Relaxed structures from a DFT study of interstitial C near the interface of SiO2 on the polar faces of 4H-SiC

They can include metastable forms and reference structures, such as a clean host or a free molecule. Learned potentials proposed many of the starting structures, and made any amorphous part.

A periodic cell (C92H8O63Si120, charge -1, net moment 1 μB), relaxed in HSE06:
283
Lattice="11.0972 0 0 -0.4268 11.089 0 -0.8096 0.6209 25.9901" pbc="T T T"
C 4.055 4.64 0.518
C 3.161 7.63 0.641
C 7.958 1.055 0.746
C 4.933 1.638 0.657
C 0.962 5.306 0.736
C 6.149 6.87 0.717
C 8.27 9.036 0.722
C 10.846 0.119 0.782
C 1.882 2.387 0.773
C 10.008 3.057 0.805
C 7.025 3.897 0.793
C 9.178 6.073 0.816
C 0.176 8.296 0.818
C 5.299 9.822 0.792
C 2.313 10.568 0.772
Si 3.624 2.902 1.244
Si 2.745 5.857 1.184
Si 5.73 5.136 1.308
Si 4.868 8.092 1.345
Si 7.028 10.333 1.283
Si 1.454 0.667 1.395
Si 6.591 2.182 1.367
Si 0.601 3.584 1.4
Si 8.731 4.326 1.404
Si -0.233 6.59 1.448
Si 7.847 7.327 1.363
Si 1.889 8.825 1.357
Si 9.976 9.506 1.393
Si 4.029 11.049 1.374
Si 9.628 1.371 1.512
C 2.741 5.848 3.132
C 6.584 2.157 3.248
C 3.612 2.903 3.169
C 5.717 5.118 3.204
C 7.865 7.325 3.242
C 4.867 8.078 3.225
C 1.896 8.811 3.241
C 7.024 10.319 3.199
C 4.026 11.042 3.249
C 1.46 0.673 3.27
C 9.592 1.393 3.343
C 0.61 3.614 3.273
C 8.726 4.363 3.272
C -0.232 6.577 3.298
C 9.99 9.527 3.27
Si 2.332 4.131 3.83
Si 4.437 6.348 3.832
Si 6.58 8.578 3.844
Si 6.161 0.434 3.871
Si 3.176 1.184 3.866
Si 0.201 1.9 3.931
Si 8.287 2.639 3.9
Si 5.299 3.393 3.853
Si 10.435 4.849 3.901
Si 7.426 5.6 3.863
Si 1.487 7.077 3.86
Si 9.57 7.81 3.897
Si 3.596 9.313 3.875
Si 0.609 10.031 3.89
Si 8.714 10.755 3.908
C 5.299 3.387 5.747
C 2.332 4.131 5.737
C 7.427 5.601 5.749
C 4.44 6.35 5.731
C 1.481 7.078 5.75
C 6.575 8.571 5.738
C 6.156 0.422 5.758
C 3.171 1.179 5.763
C 0.188 1.902 5.799
C 8.282 2.637 5.773
C 10.429 4.855 5.773
C 9.57 7.812 5.773
C 3.594 9.31 5.764
C 0.608 10.034 5.779
C 8.709 10.759 5.783
Si 1.469 0.673 6.411
Si 9.564 1.4 6.39
Si 6.57 2.143 6.385
Si 3.6 2.898 6.395
Si 0.627 3.634 6.386
Si 8.712 4.367 6.377
Si 5.714 5.117 6.368
Si 2.75 5.85 6.39
Si -0.23 6.585 6.375
Si 7.848 7.333 6.368
Si 4.869 8.073 6.38
Si 1.894 8.803 6.397
Si 9.996 9.536 6.405
Si 6.999 10.283 6.404
Si 4.023 11.032 6.399
C 8.712 4.365 8.246
C 5.707 5.119 8.245
C -0.229 6.591 8.243
C 7.842 7.34 8.236
C 1.464 0.675 8.292
C 9.558 1.397 8.253
C 6.561 2.132 8.26
C 3.598 2.891 8.286
C 0.63 3.636 8.255
C 2.745 5.849 8.28
C 4.867 8.071 8.269
C 1.891 8.803 8.28
C 9.994 9.541 8.28
C 6.994 10.286 8.288
C 4.018 11.028 8.288
Si 10.022 3.113 8.847
Si 6.972 3.864 8.839
Si 9.145 6.123 8.825
Si 7.856 0.925 8.92
Si 1.894 2.408 8.929
Si 4.014 4.612 8.929
Si 1.037 5.357 8.91
Si 6.144 6.838 8.896
Si 3.17 7.574 8.929
Si 0.181 8.31 8.908
Si 8.278 9.053 8.907
Si 5.287 9.791 8.934
Si 2.316 10.527 8.924
Si -0.683 11.273 8.909
Si 4.863 1.657 8.953
C 10.031 3.102 10.697
C 6.959 3.852 10.681
C 9.142 6.129 10.666
C 7.856 0.928 10.819
C 1.887 2.416 10.822
C 4.014 4.61 10.83
C 1.035 5.359 10.803
C 6.14 6.836 10.786
C 3.169 7.577 10.83
C 0.174 8.305 10.79
C 8.272 9.051 10.791
C 5.281 9.791 10.832
C 2.309 10.526 10.802
C -0.691 11.281 10.786
C 4.856 1.653 10.876
Si 8.71 4.36 11.087
Si 1.452 0.676 11.405
Si 0.585 3.641 11.438
Si 5.747 5.095 11.394
Si -0.276 6.571 11.395
Si 7.859 7.305 11.387
Si 1.871 8.812 11.444
Si 9.991 9.553 11.396
Si 6.994 10.285 11.44
Si 9.567 1.433 11.453
Si 6.584 2.167 11.457
Si 3.573 2.897 11.525
Si 2.743 5.85 11.464
Si 4.876 8.067 11.479
Si 3.992 11.004 11.511
C 8.712 4.343 12.805
C 1.446 0.677 13.232
C 0.543 3.661 13.348
C 5.793 5.078 13.267
C -0.308 6.541 13.286
C 7.876 7.271 13.272
C 1.843 8.812 13.32
C 9.987 9.566 13.252
C 6.989 10.284 13.316
C 9.566 1.463 13.408
C 6.6 2.177 13.377
C 2.761 5.864 13.364
C 4.891 8.057 13.417
C 3.982 10.986 13.433
C 3.549 2.911 13.483
Si 10.174 4.797 13.823
Si 7.617 5.437 13.787
Si 9.572 7.825 13.829
Si 0.231 1.911 13.943
Si 8.343 2.881 13.869
Si 4.534 6.295 13.93
Si 1.394 7.079 13.905
Si 0.575 10.083 13.925
Si 8.702 10.785 13.912
Si 6.139 0.429 13.972
Si 5.321 3.405 13.96
Si 2.216 4.191 14.04
Si 6.64 8.528 13.957
Si 3.083 1.129 14.051
Si 3.522 9.221 14.068
C 8.707 4.409 15.119
H 1.227 7.127 15.353
O 0.559 1.882 15.515
O 9.518 7.94 15.456
O 0.535 10.265 15.545
O 8.663 10.504 15.527
O 6.069 0.44 15.587
O 2.812 0.953 15.632
O 5.528 3.613 15.584
O 4.795 6.138 15.555
O 6.971 8.54 15.584
O 1.974 4.486 15.654
O 3.301 8.909 15.681
Si 8.47 9.002 16.106
H 8.702 4.438 16.204
Si 1.265 0.592 16.395
Si 5.189 4.887 16.518
Si 6.268 0.727 17.15
Si 2.408 5.099 17.09
O 2.467 6.706 17.079
Si 3.074 8.21 17.144
O -0.259 0.577 17.314
O 7.551 1.681 17.316
O 3.885 4.523 17.395
H -0.065 2.596 17.695
O 6.275 5.239 17.656
O 8.75 8.93 17.669
O 4.972 1.489 17.76
C 10.387 1.726 17.786
O 4.544 8.162 17.813
O 6.074 10.37 17.854
O 1.625 11.436 17.874
O 2.075 8.956 18.167
O 1.538 4.564 18.349
Si 8.725 2.112 18.353
O 8.746 3.751 18.527
Si 5.607 9.034 18.639
O 8.989 6.462 18.702
Si 8.423 7.969 18.913
O 6.812 8.029 19.03
Si 1.582 10.277 18.979
Si 4.598 2.193 19.165
O 3.048 2.611 19.332
Si 5.907 5.012 19.257
O 5.518 3.465 19.471
Si 8.728 5.053 19.475
Si 1.936 3.708 19.679
H 4.857 5.912 19.726
O 0.136 10.055 19.684
O 8.208 1.422 19.757
O 4.958 9.521 20.023
O 7.256 5.227 20.127
O 0.589 3 20.234
O 9.098 8.597 20.227
O 4.981 1.115 20.297
O 2.576 10.526 20.266
O 9.821 4.846 20.645
Si 4.123 10.709 20.7
Si -0.965 9.697 20.795
O 2.463 4.674 20.903
Si 8.703 1.156 21.258
Si -0.486 3.593 21.297
O 9.27 10.965 21.318
O 9.568 2.453 21.729
O 1.061 6.699 21.779
O -0.236 9.013 22.077
O 7.388 0.95 22.216
Si 1.663 5.251 22.19
O 4.594 10.648 22.251
O 0.425 4.222 22.508
Si 0.195 7.639 22.766
Si 5.666 11.544 23.073
O 9.971 6.795 23.226
O 2.535 5.507 23.532
O 5.232 1.581 23.827
O 8.825 4.468 24.132
O 1.137 7.923 24.062
O 4.127 3.709 24.25
O 9.745 2.036 24.345
O 5.078 6.005 24.334
O 3.925 8.189 24.293
O 6.662 8.272 24.307
O 6.198 10.699 24.336
O 2.638 1.587 24.383
O 2.375 10.121 24.355
O 8.728 10.369 24.372
O 0.002 11.273 24.354
Si 9.586 5.884 24.492
Si 3.683 5.182 24.625
Si 4.093 2.208 24.757
Si 5.311 7.528 24.841
Si 2.429 8.567 24.782
Si 7.321 9.686 24.861
Si 1.501 11.333 24.92
Si 9.632 11.636 24.91
Si 8.789 3.13 25.072
O -0.107 5.673 25.316
O 7.433 2.163 25.363
O 8.545 6.77 25.373
H 0.989 3.016 25.669
H 6.245 4.505 25.69
H -0.654 8.873 25.714
H 4.459 10.454 25.69

A periodic cell (C92H8O63Si120, charge -2), relaxed in HSE06:
283
Lattice="11.0972 0 0 -0.4268 11.089 0 -0.8096 0.6209 25.9901" pbc="T T T"
C 4.058 4.646 0.513
C 3.164 7.641 0.642
C 7.963 1.067 0.75
C 4.937 1.645 0.653
C 0.968 5.311 0.74
C 6.155 6.876 0.715
C 8.275 9.044 0.722
C 10.851 0.124 0.78
C 1.89 2.396 0.771
C 10.011 3.068 0.801
C 7.027 3.906 0.795
C 9.18 6.08 0.817
C 0.18 8.303 0.821
C 5.304 9.829 0.794
C 2.316 10.578 0.775
Si 3.631 2.909 1.246
Si 2.755 5.864 1.188
Si 5.727 5.142 1.314
Si 7.033 10.34 1.291
Si 1.454 0.68 1.4
Si 6.589 2.191 1.372
Si 0.605 3.585 1.405
Si 8.733 4.332 1.403
Si 7.85 7.335 1.366
Si 4.873 8.097 1.351
Si 1.892 8.834 1.359
Si 9.979 9.514 1.398
Si 4.034 11.058 1.375
Si 9.639 1.378 1.516
Si -0.23 6.597 1.452
C 2.745 5.849 3.134
C 6.584 2.159 3.248
C 3.612 2.905 3.173
C 5.718 5.121 3.208
C 7.867 7.325 3.245
C 4.869 8.083 3.228
C 1.899 8.811 3.243
C 7.027 10.318 3.203
C 1.463 0.673 3.275
C 9.592 1.398 3.346
C 0.612 3.617 3.275
C 8.728 4.364 3.272
C -0.231 6.582 3.3
C 9.993 9.532 3.275
C 4.029 11.047 3.25
Si 5.301 3.392 3.848
Si 2.33 4.131 3.831
Si 4.438 6.35 3.826
Si 6.58 8.579 3.841
Si 6.165 0.433 3.87
Si 3.176 1.183 3.867
Si 0.202 1.901 3.921
Si 8.287 2.636 3.9
Si 10.439 4.85 3.899
Si 7.427 5.599 3.864
Si 1.49 7.074 3.859
Si 9.573 7.811 3.895
Si 3.599 9.316 3.875
Si 0.614 10.031 3.89
Si 8.713 10.76 3.906
C 5.297 3.376 5.749
C 2.332 4.12 5.74
C 4.439 6.34 5.731
C 6.575 8.56 5.741
C 6.155 0.413 5.76
C 3.171 1.167 5.768
C 0.188 1.892 5.798
C 8.281 2.63 5.777
C 10.428 4.846 5.775
C 7.426 5.593 5.752
C 1.48 7.069 5.752
C 9.569 7.803 5.775
C 3.593 9.3 5.767
C 0.607 10.024 5.782
C 8.709 10.75 5.785
Si 1.469 0.664 6.408
Si 9.564 1.392 6.387
Si 6.57 2.135 6.383
Si 3.599 2.888 6.393
Si 0.628 3.625 6.382
Si 8.711 4.359 6.376
Si 5.713 5.108 6.365
Si 2.749 5.841 6.387
Si -0.23 6.576 6.373
Si 7.848 7.325 6.367
Si 4.869 8.064 6.377
Si 1.894 8.795 6.395
Si 9.996 9.528 6.403
Si 6.999 10.275 6.401
Si 4.022 11.023 6.398
C 5.708 5.115 8.247
C -0.228 6.588 8.246
C 7.844 7.335 8.241
C 1.465 0.672 8.295
C 9.56 1.394 8.256
C 6.563 2.128 8.264
C 3.6 2.888 8.291
C 0.631 3.631 8.257
C 8.714 4.361 8.251
C 2.747 5.845 8.283
C 4.869 8.068 8.271
C 1.893 8.799 8.284
C 9.995 9.538 8.284
C 6.996 10.282 8.29
C 4.02 11.025 8.293
Si 10.024 3.11 8.846
Si 6.973 3.86 8.837
Si 9.147 6.119 8.825
Si 7.857 0.921 8.917
Si 1.896 2.404 8.926
Si 4.017 4.61 8.927
Si 1.039 5.354 8.905
Si 6.145 6.835 8.894
Si 3.172 7.57 8.926
Si 0.183 8.307 8.905
Si 8.279 9.05 8.905
Si 5.29 9.788 8.93
Si 2.318 10.524 8.921
Si -0.681 11.27 8.907
Si 4.865 1.653 8.952
C 10.033 3.102 10.7
C 6.962 3.852 10.685
C 9.144 6.127 10.67
C 7.859 0.928 10.822
C 1.89 2.415 10.824
C 4.017 4.609 10.833
C 1.037 5.358 10.804
C 6.143 6.835 10.789
C 3.171 7.576 10.832
C 0.177 8.305 10.793
C 8.275 9.051 10.793
C 5.285 9.79 10.833
C 2.312 10.526 10.804
C -0.688 11.28 10.789
C 4.86 1.652 10.879
Si 8.713 4.359 11.088
Si 1.455 0.675 11.403
Si 0.587 3.639 11.436
Si 5.75 5.094 11.394
Si -0.274 6.569 11.393
Si 7.862 7.304 11.385
Si 1.874 8.81 11.441
Si 9.994 9.552 11.395
Si 6.997 10.284 11.438
Si 9.571 1.432 11.45
Si 6.587 2.166 11.456
Si 3.576 2.896 11.522
Si 2.745 5.849 11.46
Si 4.879 8.065 11.476
Si 3.996 11.002 11.507
C 8.713 4.339 12.81
C 1.451 0.673 13.233
C 0.546 3.659 13.349
C 5.795 5.075 13.27
C -0.306 6.538 13.288
C 7.878 7.269 13.274
C 1.845 8.809 13.322
C 9.989 9.563 13.255
C 6.992 10.281 13.319
C 9.571 1.46 13.412
C 6.604 2.175 13.382
C 2.763 5.861 13.365
C 4.893 8.054 13.419
C 3.986 10.982 13.433
C 3.552 2.907 13.486
Si 10.177 4.795 13.824
Si 7.619 5.435 13.79
Si 9.575 7.821 13.828
Si 0.236 1.908 13.938
Si 8.348 2.877 13.876
Si 4.535 6.292 13.928
Si 1.396 7.076 13.903
Si 0.577 10.079 13.923
Si 8.705 10.783 13.912
Si 6.142 0.427 13.97
Si 3.089 1.125 14.046
Si 5.324 3.403 13.959
Si 2.219 4.188 14.037
Si 6.642 8.526 13.955
Si 3.525 9.218 14.065
C 8.713 4.405 15.123
H 1.23 7.123 15.351
O 0.573 1.877 15.512
O 9.52 7.937 15.459
O 0.535 10.263 15.548
O 8.666 10.501 15.53
O 6.067 0.433 15.588
O 2.824 0.943 15.631
O 5.525 3.611 15.587
O 4.789 6.138 15.556
O 6.971 8.537 15.586
O 1.978 4.482 15.655
O 3.303 8.909 15.683
Si 8.47 8.997 16.104
H 8.71 4.434 16.208
Si 1.28 0.591 16.384
Si 5.188 4.887 16.516
Si 6.254 0.724 17.149
Si 2.408 5.098 17.089
O 2.462 6.705 17.084
Si 3.074 8.208 17.142
O -0.266 0.592 17.31
O 7.528 1.684 17.33
O 3.885 4.526 17.4
H -0.087 2.61 17.658
O 6.272 5.24 17.656
O 8.746 8.928 17.669
O 4.952 1.482 17.754
C 10.371 1.735 17.754
O 4.541 8.154 17.815
O 6.061 10.368 17.858
O 1.612 11.437 17.874
O 2.077 8.96 18.165
O 1.534 4.561 18.345
Si 8.716 2.115 18.351
O 8.739 3.753 18.529
Si 5.6 9.031 18.643
O 8.982 6.462 18.705
Si 8.419 7.971 18.916
O 6.808 8.031 19.034
Si 1.579 10.276 18.979
Si 4.591 2.19 19.161
O 3.042 2.611 19.331
Si 5.902 5.007 19.255
O 5.516 3.459 19.462
Si 8.722 5.054 19.48
Si 1.931 3.71 19.679
H 4.851 5.905 19.726
O 0.13 10.053 19.677
O 8.207 1.416 19.754
O 4.944 9.514 20.023
O 7.249 5.226 20.128
O 0.583 3.001 20.228
O 9.096 8.599 20.227
O 4.979 1.111 20.288
O 2.57 10.53 20.266
O 9.818 4.847 20.645
Si 4.119 10.708 20.705
Si -0.965 9.696 20.798
O 2.46 4.676 20.897
Si 8.7 1.155 21.259
Si -0.489 3.593 21.299
O 9.27 10.966 21.314
O 9.564 2.453 21.723
O 1.06 6.698 21.776
O -0.23 9.011 22.071
O 7.382 0.95 22.207
Si 1.665 5.252 22.193
O 4.595 10.65 22.25
O 0.428 4.219 22.502
Si 0.201 7.639 22.773
Si 5.664 11.549 23.08
O 9.976 6.799 23.226
O 2.539 5.506 23.527
O 5.226 1.588 23.818
O 8.839 4.472 24.122
O 1.15 7.929 24.055
O 4.135 3.716 24.239
O 9.738 2.039 24.34
O 5.076 6.017 24.323
O 3.93 8.204 24.292
O 6.663 8.282 24.3
O 2.372 10.132 24.348
O 6.2 10.706 24.334
O 2.638 1.596 24.377
O 8.727 10.377 24.362
O 0.003 11.282 24.352
Si 9.59 5.889 24.499
Si 3.688 5.186 24.631
Si 4.091 2.217 24.762
Si 5.313 7.537 24.846
Si 2.435 8.581 24.79
Si 7.325 9.693 24.866
Si 1.502 11.344 24.927
Si 9.634 11.642 24.915
Si 8.789 3.137 25.076
O -0.101 5.687 25.315
O 7.429 2.177 25.36
O 8.545 6.776 25.371
H 0.996 3.025 25.668
H 6.248 4.512 25.692
H -0.652 8.88 25.717
H 4.462 10.462 25.692

A periodic cell (C92H8O63Si120, charge -3, net moment 1 μB), relaxed in HSE06:
283
Lattice="11.0972 0 0 -0.4268 11.089 0 -0.8096 0.6209 25.9901" pbc="T T T"
C 4.06 4.651 0.506
C 4.94 1.651 0.649
C 3.167 7.65 0.642
C 0.974 5.316 0.742
C 6.16 6.881 0.713
C 8.279 9.05 0.722
C 10.854 0.129 0.778
C 7.966 1.078 0.752
C 1.896 2.403 0.768
C 10.012 3.078 0.796
C 7.027 3.915 0.796
C 9.182 6.086 0.816
C 0.183 8.309 0.823
C 5.307 9.834 0.795
C 2.318 10.587 0.776
Si 3.636 2.916 1.245
Si 2.764 5.87 1.192
Si 5.723 5.149 1.319
Si 7.037 10.347 1.298
Si 1.452 0.691 1.404
Si 6.587 2.2 1.375
Si 0.608 3.585 1.409
Si 8.735 4.337 1.401
Si 7.852 7.342 1.368
Si 4.877 8.101 1.356
Si 1.894 8.841 1.361
Si 9.981 9.521 1.401
Si 4.037 11.065 1.376
Si 9.649 1.385 1.519
Si -0.228 6.602 1.455
C 2.747 5.849 3.135
C 6.582 2.16 3.248
C 3.611 2.906 3.175
C 5.718 5.123 3.211
C 7.868 7.325 3.247
C 4.869 8.087 3.231
C 1.9 8.81 3.243
C 7.028 10.316 3.206
C 1.465 0.672 3.277
C 9.59 1.401 3.349
C 0.612 3.62 3.276
C 8.728 4.364 3.271
C -0.232 6.585 3.3
C 9.993 9.536 3.278
C 4.03 11.05 3.25
Si 5.3 3.391 3.845
Si 2.327 4.131 3.832
Si 4.437 6.351 3.821
Si 6.579 8.58 3.84
Si 6.167 0.431 3.868
Si 3.175 1.182 3.869
Si 0.202 1.901 3.912
Si 8.284 2.633 3.901
Si 10.441 4.85 3.897
Si 7.426 5.596 3.864
Si 1.49 7.07 3.859
Si 9.573 7.811 3.894
Si 3.599 9.317 3.875
Si 0.617 10.03 3.891
Si 8.711 10.764 3.904
C 2.33 4.107 5.743
C 4.435 6.328 5.732
C 6.572 8.547 5.743
C 6.151 0.402 5.762
C 3.168 1.154 5.771
C 0.185 1.88 5.797
C 8.278 2.62 5.779
C 5.291 3.364 5.75
C 10.424 4.836 5.776
C 7.423 5.582 5.753
C 1.477 7.058 5.753
C 9.565 7.793 5.777
C 3.589 9.287 5.768
C 0.604 10.012 5.785
C 8.706 10.739 5.787
Si 1.468 0.654 6.407
Si 9.561 1.383 6.383
Si 6.566 2.126 6.382
Si 3.595 2.876 6.392
Si 0.626 3.615 6.379
Si 8.707 4.35 6.375
Si 5.71 5.097 6.362
Si 2.744 5.831 6.384
Si -0.232 6.567 6.371
Si 7.845 7.315 6.365
Si 4.866 8.054 6.374
Si 1.892 8.785 6.394
Si 9.993 9.518 6.401
Si 6.995 10.265 6.398
Si 4.018 11.011 6.397
C 5.706 5.113 8.249
C -0.23 6.585 8.248
C 7.842 7.332 8.244
C 1.463 0.668 8.298
C 9.558 1.391 8.257
C 6.56 2.125 8.267
C 3.598 2.885 8.296
C 0.629 3.627 8.258
C 8.713 4.358 8.255
C 2.746 5.841 8.285
C 4.867 8.065 8.273
C 1.891 8.795 8.288
C 9.993 9.535 8.287
C 6.995 10.277 8.292
C 4.018 11.022 8.296
Si 10.023 3.106 8.843
Si 6.971 3.857 8.833
Si 9.146 6.116 8.823
Si 7.855 0.918 8.912
Si 1.893 2.4 8.924
Si 4.016 4.607 8.926
Si 1.037 5.35 8.9
Si 6.142 6.833 8.892
Si 3.171 7.566 8.924
Si 0.182 8.305 8.903
Si 8.277 9.047 8.903
Si 5.288 9.786 8.928
Si 2.316 10.521 8.919
Si -0.683 11.268 8.906
Si 4.864 1.65 8.951
C 10.033 3.103 10.7
C 6.962 3.853 10.685
C 9.144 6.129 10.672
C 7.859 0.928 10.822
C 1.89 2.416 10.826
C 4.016 4.61 10.835
C 1.037 5.358 10.805
C 6.143 6.836 10.791
C 3.171 7.577 10.835
C 0.177 8.306 10.795
C 8.275 9.052 10.796
C 5.284 9.791 10.835
C 2.311 10.527 10.807
C -0.688 11.28 10.791
C 4.859 1.652 10.881
Si 8.712 4.36 11.083
Si 1.454 0.676 11.403
Si 9.57 1.432 11.446
Si 0.587 3.639 11.433
Si 5.749 5.094 11.391
Si -0.274 6.57 11.39
Si 7.861 7.305 11.383
Si 1.874 8.811 11.44
Si 9.993 9.552 11.393
Si 6.997 10.284 11.435
Si 6.585 2.167 11.451
Si 3.576 2.897 11.519
Si 2.746 5.849 11.458
Si 4.878 8.065 11.474
Si 3.995 11.003 11.505
C 8.713 4.338 12.806
C 1.448 0.671 13.236
C 5.795 5.073 13.271
C -0.307 6.537 13.288
C 7.877 7.266 13.276
C 1.844 8.807 13.324
C 9.989 9.562 13.257
C 6.991 10.279 13.319
C 9.568 1.459 13.412
C 6.602 2.173 13.381
C 0.545 3.657 13.351
C 2.761 5.859 13.367
C 4.891 8.052 13.421
C 3.984 10.981 13.437
C 3.55 2.906 13.489
Si 10.177 4.793 13.82
Si 7.618 5.433 13.786
Si 9.574 7.82 13.826
Si 0.232 1.906 13.939
Si 8.345 2.876 13.868
Si 4.534 6.291 13.924
Si 1.395 7.074 13.901
Si 0.576 10.078 13.924
Si 8.703 10.782 13.909
Si 6.141 0.425 13.966
Si 3.085 1.125 14.05
Si 5.323 3.401 13.956
Si 2.219 4.187 14.035
Si 6.641 8.524 13.953
Si 3.524 9.218 14.062
C 8.71 4.403 15.12
H 1.229 7.12 15.351
O 0.556 1.875 15.517
O 9.519 7.934 15.459
O 0.537 10.26 15.55
O 8.664 10.5 15.529
O 6.072 0.434 15.587
O 2.813 0.951 15.635
O 5.525 3.607 15.588
O 4.789 6.135 15.556
O 6.97 8.536 15.587
O 1.981 4.479 15.657
O 3.303 8.91 15.684
Si 8.47 8.997 16.1
H 8.704 4.433 16.205
Si 1.268 0.59 16.39
Si 5.19 4.884 16.512
Si 6.266 0.727 17.145
Si 2.413 5.097 17.087
O 2.468 6.704 17.087
Si 3.077 8.209 17.14
O -0.257 0.575 17.321
O 7.548 1.681 17.321
O 3.89 4.526 17.402
H -0.073 2.599 17.68
O 6.276 5.238 17.654
O 8.748 8.927 17.666
O 4.969 1.492 17.752
C 10.385 1.725 17.784
O 4.546 8.158 17.812
O 6.069 10.373 17.86
O 1.626 11.434 17.876
O 2.081 8.955 18.17
O 1.539 4.563 18.346
Si 8.725 2.109 18.356
O 8.745 3.748 18.528
Si 5.605 9.034 18.64
O 8.985 6.46 18.702
Si 8.424 7.97 18.912
O 6.812 8.032 19.032
Si 1.584 10.275 18.98
Si 4.597 2.191 19.16
O 3.048 2.615 19.33
Si 5.907 5.007 19.252
O 5.521 3.461 19.466
Si 8.729 5.051 19.477
Si 1.937 3.714 19.681
H 4.858 5.907 19.723
O 0.137 10.05 19.68
O 8.209 1.417 19.756
O 4.95 9.515 20.021
O 7.254 5.225 20.124
O 0.59 3.004 20.228
O 9.101 8.597 20.222
O 4.981 1.109 20.283
O 2.576 10.527 20.268
O 9.824 4.846 20.641
Si 4.124 10.708 20.708
Si -0.961 9.693 20.8
O 2.465 4.681 20.896
Si 8.701 1.154 21.263
Si -0.481 3.595 21.302
O 9.271 10.964 21.306
O 9.571 2.453 21.715
O 1.06 6.698 21.774
O -0.227 9.009 22.07
O 7.382 0.954 22.204
Si 1.672 5.257 22.197
O 4.604 10.651 22.248
O 0.436 4.22 22.5
Si 0.206 7.64 22.779
Si 5.665 11.555 23.088
O 9.979 6.801 23.226
O 2.546 5.51 23.524
O 5.22 1.594 23.808
O 1.161 7.933 24.05
O 8.851 4.474 24.112
O 4.141 3.722 24.227
O 9.731 2.039 24.334
O 5.077 6.028 24.313
O 3.934 8.217 24.29
O 6.662 8.293 24.291
O 2.369 10.141 24.342
O 6.205 10.714 24.336
O 0.005 11.291 24.348
O 2.638 1.604 24.37
O 8.728 10.383 24.353
Si 9.593 5.892 24.504
Si 3.694 5.191 24.636
Si 4.09 2.226 24.765
Si 5.315 7.545 24.848
Si 2.44 8.593 24.797
Si 7.329 9.698 24.871
Si 1.503 11.352 24.933
Si 9.635 11.646 24.919
Si 8.788 3.144 25.079
O -0.096 5.7 25.314
O 7.425 2.191 25.357
O 8.544 6.779 25.367
H 1.003 3.034 25.665
H 6.25 4.519 25.693
H -0.65 8.886 25.719
H 4.464 10.468 25.693
